Relaxed crystal structures

MnCo2Pt (I4/mmm), relaxed in r2SCAN:
{"group": "I4/mmm", "cell": {"a": 3.704, "c": 7.654}, "sites": [["Mn", "2a", 0, 0, 0], ["Pt", "2b", 0, 0, 0.5], ["Co", "4d", 0, 0.5, 0.25]]}

Mn2Co3 (I4/mmm), relaxed in r2SCAN:
{"group": "I4/mmm", "cell": {"a": 2.858, "c": 14.417}, "sites": [["Co", "2a", 0, 0, 0], ["Mn", "4e", 0, 0, 0.4023], ["Co", "4e", 0, 0, 0.2062]]}

MnCo2 (P-3m1), relaxed in r2SCAN:
{"group": "P-3m1", "cell": {"a": 4.039, "c": 4.941}, "sites": [["Co", "1a", 0, 0, 0], ["Co", "1b", 0, 0, 0.5], ["Co", "2d", "1/3", "2/3", 0.157], ["Mn", "2d", "1/3", "2/3", 0.6611]]}

MnCo2 (Cmmm), relaxed in r2SCAN:
{"group": "Cmmm", "cell": {"a": 12.131, "b": 4.044, "c": 2.847}, "sites": [["Co", "2a", 0, 0, 0], ["Co", "2c", 0.5, 0, 0.5], ["Co", "4h", 0.16, 0, 0.5], ["Mn", "4g", 0.331, 0, 0]]}
